Relaxed structures: P-6m2 WN(0001) on P-3m1 PtSe2(0001)

7 cells of WN(0001) on 4 of PtSe2(0001), with [1-540] along [11-20]; the film is strained by −0.9% and −0.9% in the plane and +0.8% along its normal. The learned potential PET-MAD placed the film on the substrate, for up to three pairs of terminations. DFT then relaxed up to 6 Å on each side of the interface, with the rest of the substrate held and the rest of the film rigid, and the same atoms of each slab alone.

The interface (28 N, 12 Pt, 24 Se and 28 W atoms), relaxed in r2SCAN+rVV10:
92
Lattice="7.4606 0 0 -3.7303 6.461 0 0 0 38.4" pbc="T T F"
Se 1.87 1.076 6.626
Se 5.601 1.076 6.626
Se 0.005 4.306 6.626
Se 3.736 4.306 6.626
Pt -1.86 3.23 7.931
Pt 1.87 3.23 7.931
Pt -3.725 6.46 7.931
Pt 0.005 6.46 7.931
Se 0.003 2.152 9.217
Se 3.733 2.152 9.217
Se -1.863 5.383 9.217
Se 1.868 5.383 9.217
Se 1.865 1.077 11.917
Se 5.595 1.077 11.917
Se 0 4.307 11.917
Se 3.73 4.307 11.917
Pt 0 0 13.22
Pt 3.73 0 13.22
Pt -1.865 3.231 13.22
Pt 1.865 3.231 13.22
Se 0 2.154 14.523
Se 3.73 2.154 14.523
Se -1.865 5.384 14.523
Se 1.865 5.384 14.523
Se 1.863 1.07 17.049
Se 5.567 1.078 16.971
Se 0.006 4.27 16.967
Se 3.742 4.322 16.971
Pt 5.592 3.226 18.243
Pt 3.742 0.001 18.265
Pt 1.848 3.232 18.27
Pt 3.728 6.438 18.27
Se 1.861 5.38 19.496
Se -0.162 2.017 19.776
Se 3.696 2.359 19.777
Se -1.673 5.307 19.774
W 3.476 0.819 21.977
W 6.141 1.687 22.019
W 1.276 2.603 21.98
W 3.977 3.527 22.018
W -0.805 4.477 22.02
W 1.861 5.385 21.97
W -2.897 6.271 21.975
N 1.857 1.076 23.431
N 6.663 0.141 23.457
N 4.514 1.993 23.459
N -0.266 2.922 23.462
N 2.375 3.846 23.459
N -2.41 4.78 23.458
N 0.268 5.706 23.457
W 3.454 0.761 24.876
W 6.125 1.68 24.887
W 1.337 2.621 24.875
W 3.981 3.543 24.886
W -0.798 4.474 24.885
W 1.861 5.387 24.882
W -2.946 6.315 24.875
N 6.656 0.154 26.34
N 1.859 1.077 26.334
N 4.52 1.998 26.321
N -0.268 2.923 26.321
N 2.393 3.845 26.338
N -2.405 4.772 26.325
N 0.261 5.691 26.338
W 3.458 0.77 27.777
W 6.122 1.694 27.777
W 1.326 2.617 27.777
W 3.991 3.54 27.777
W -0.805 4.463 27.777
W 1.859 5.386 27.777
W -2.937 6.309 27.777
N 6.655 0.156 29.158
N 1.859 1.079 29.158
N 4.524 2.002 29.158
N -0.272 2.925 29.158
N 2.392 3.848 29.158
N -2.404 4.771 29.158
N 0.261 5.694 29.158
W 3.459 0.772 30.691
W 6.123 1.695 30.691
W 1.327 2.618 30.691
W 3.992 3.541 30.691
W -0.805 4.464 30.691
W 1.86 5.387 30.691
W -2.936 6.31 30.691
N 6.653 0.158 31.831
N 1.857 1.081 31.831
N 4.521 2.004 31.831
N -0.275 2.927 31.831
N 2.39 3.85 31.831
N -2.406 4.773 31.831
N 0.258 5.696 31.831

The strained slab of P-6m2 WN(0001) alone (28 N and 28 W atoms), relaxed in r2SCAN+rVV10:
56
Lattice="7.4606 0 0 -3.7303 6.461 0 0 0 23.04" pbc="T T F"
W 3.454 0.763 6.592
W 6.118 1.685 6.592
W 1.322 2.609 6.592
W 3.987 3.532 6.592
W -0.809 4.454 6.592
W 1.855 5.377 6.592
W -2.941 6.3 6.592
N 6.653 0.147 8.028
N 1.857 1.07 8.028
N 4.521 1.993 8.028
N -0.275 2.917 8.028
N 2.39 3.839 8.028
N -2.407 4.763 8.028
N 0.258 5.686 8.028
W 3.45 0.766 9.45
W 6.114 1.689 9.45
W 1.318 2.612 9.45
W 3.983 3.536 9.45
W -0.813 4.459 9.45
W 1.851 5.382 9.45
W -2.945 6.304 9.45
N 6.647 0.147 10.905
N 1.85 1.07 10.905
N 4.515 1.993 10.905
N -0.281 2.916 10.905
N 2.383 3.839 10.905
N -2.413 4.762 10.905
N 0.252 5.685 10.905
W 3.445 0.766 12.35
W 6.109 1.689 12.35
W 1.313 2.612 12.35
W 3.978 3.535 12.35
W -0.818 4.458 12.35
W 1.846 5.381 12.35
W -2.95 6.304 12.35
N 6.642 0.151 13.731
N 1.846 1.074 13.731
N 4.511 1.997 13.731
N -0.285 2.92 13.731
N 2.379 3.843 13.731
N -2.417 4.766 13.731
N 0.247 5.689 13.731
W 3.445 0.767 15.264
W 6.11 1.69 15.264
W 1.314 2.614 15.264
W 3.978 3.537 15.264
W -0.818 4.46 15.264
W 1.847 5.383 15.264
W -2.95 6.306 15.264
N 6.64 0.153 16.404
N 1.844 1.076 16.404
N 4.508 1.999 16.404
N -0.288 2.922 16.404
N 2.377 3.845 16.404
N -2.42 4.768 16.404
N 0.245 5.691 16.404

The interface (28 N, 12 Pt, 24 Se and 28 W atoms), relaxed in r2SCAN+rVV10:
92
Lattice="7.4606 0 0 -3.7303 6.461 0 0 0 38.4" pbc="T T F"
Se 1.87 1.076 6.513
Se 5.601 1.076 6.513
Se 0.005 4.306 6.513
Se 3.736 4.306 6.513
Pt -1.86 3.23 7.818
Pt 1.87 3.23 7.818
Pt -3.725 6.46 7.818
Pt 0.005 6.46 7.818
Se 0.003 2.152 9.104
Se 3.733 2.152 9.104
Se -1.863 5.383 9.104
Se 1.868 5.383 9.104
Se 1.865 1.077 11.804
Se 5.595 1.077 11.804
Se 0 4.307 11.804
Se 3.73 4.307 11.804
Pt 0 0 13.107
Pt 3.73 0 13.107
Pt -1.865 3.231 13.107
Pt 1.865 3.231 13.107
Se 0 2.154 14.409
Se 3.73 2.154 14.409
Se -1.865 5.384 14.409
Se 1.865 5.384 14.409
Se 1.861 1.077 16.972
Se 5.587 1.079 16.969
Se -0.001 4.303 16.968
Se 3.735 4.313 16.969
Pt 3.722 0.001 18.248
Pt 1.867 3.228 18.246
Pt -0.001 0.005 18.25
Pt -1.866 3.231 18.254
Se 1.861 5.385 19.547
Se 0.002 2.163 19.559
Se 3.733 2.151 19.558
Se -1.874 5.383 19.561
N 3.497 0.799 22.146
N 6.169 1.716 22.133
N 1.368 2.641 22.145
N 4.026 3.564 22.133
N -0.763 4.496 22.132
N 1.901 5.412 22.146
N -2.894 6.338 22.145
W 5.095 0.493 23.304
W 0.301 1.414 23.313
W 2.966 2.334 23.313
W -1.832 3.259 23.295
W 0.831 4.179 23.304
W 3.501 5.104 23.303
W -1.301 6.027 23.314
N 3.498 0.795 24.81
N 6.16 1.722 24.803
N 1.365 2.644 24.81
N 4.032 3.566 24.803
N -0.768 4.486 24.802
N 1.898 5.412 24.807
N -2.9 6.334 24.81
W 5.099 0.488 26.209
W 0.299 1.413 26.209
W 2.967 2.336 26.209
W -1.83 3.258 26.206
W 0.834 4.183 26.209
W 3.497 5.103 26.209
W -1.298 6.025 26.209
N 3.505 0.792 27.649
N 6.169 1.715 27.649
N 1.373 2.638 27.649
N 4.038 3.561 27.649
N -0.758 4.484 27.649
N 1.906 5.407 27.649
N -2.89 6.33 27.649
W 5.105 0.49 29.104
W 0.309 1.413 29.104
W 2.973 2.336 29.104
W -1.823 3.259 29.104
W 0.842 4.182 29.104
W 3.506 5.105 29.104
W -1.29 6.028 29.104
N 3.505 0.796 30.494
N 6.17 1.719 30.494
N 1.374 2.642 30.494
N 4.038 3.565 30.494
N -0.758 4.488 30.494
N 1.907 5.411 30.494
N -2.889 6.334 30.494
W 5.102 0.488 31.925
W 0.306 1.411 31.925
W 2.971 2.334 31.925
W -1.825 3.257 31.925
W 0.839 4.18 31.925
W 3.504 5.103 31.925
W -1.292 6.026 31.925

The strained slab of P-6m2 WN(0001) alone (28 N and 28 W atoms), relaxed in r2SCAN+rVV10:
56
Lattice="7.4606 0 0 -3.7303 6.461 0 0 0 23.04" pbc="T T F"
N 3.487 0.797 6.63
N 6.152 1.72 6.629
N 1.356 2.643 6.629
N 4.02 3.566 6.629
N -0.776 4.489 6.629
N 1.889 5.412 6.63
N -2.907 6.335 6.629
W 5.085 0.488 7.766
W 0.289 1.411 7.766
W 2.954 2.334 7.766
W -1.842 3.257 7.765
W 0.822 4.18 7.766
W 3.487 5.103 7.766
W -1.309 6.026 7.766
N 3.485 0.796 9.29
N 6.149 1.719 9.29
N 1.353 2.642 9.29
N 4.017 3.565 9.29
N -0.779 4.488 9.29
N 1.886 5.411 9.29
N -2.91 6.334 9.29
W 5.083 0.489 10.683
W 0.287 1.412 10.683
W 2.952 2.335 10.683
W -1.844 3.258 10.683
W 0.82 4.181 10.683
W 3.485 5.104 10.683
W -1.311 6.027 10.683
N 3.49 0.793 12.127
N 6.154 1.716 12.127
N 1.358 2.639 12.127
N 4.022 3.562 12.127
N -0.774 4.485 12.127
N 1.891 5.408 12.127
N -2.905 6.331 12.127
W 5.09 0.491 13.583
W 0.294 1.414 13.583
W 2.958 2.337 13.583
W -1.838 3.26 13.583
W 0.827 4.183 13.583
W 3.491 5.106 13.583
W -1.305 6.029 13.583
N 3.49 0.797 14.972
N 6.155 1.72 14.972
N 1.359 2.643 14.972
N 4.023 3.566 14.972
N -0.773 4.489 14.972
N 1.892 5.412 14.972
N -2.904 6.335 14.972
W 5.087 0.49 16.404
W 0.291 1.413 16.404
W 2.956 2.336 16.404
W -1.84 3.259 16.404
W 0.824 4.182 16.404
W 3.489 5.105 16.404
W -1.308 6.028 16.404
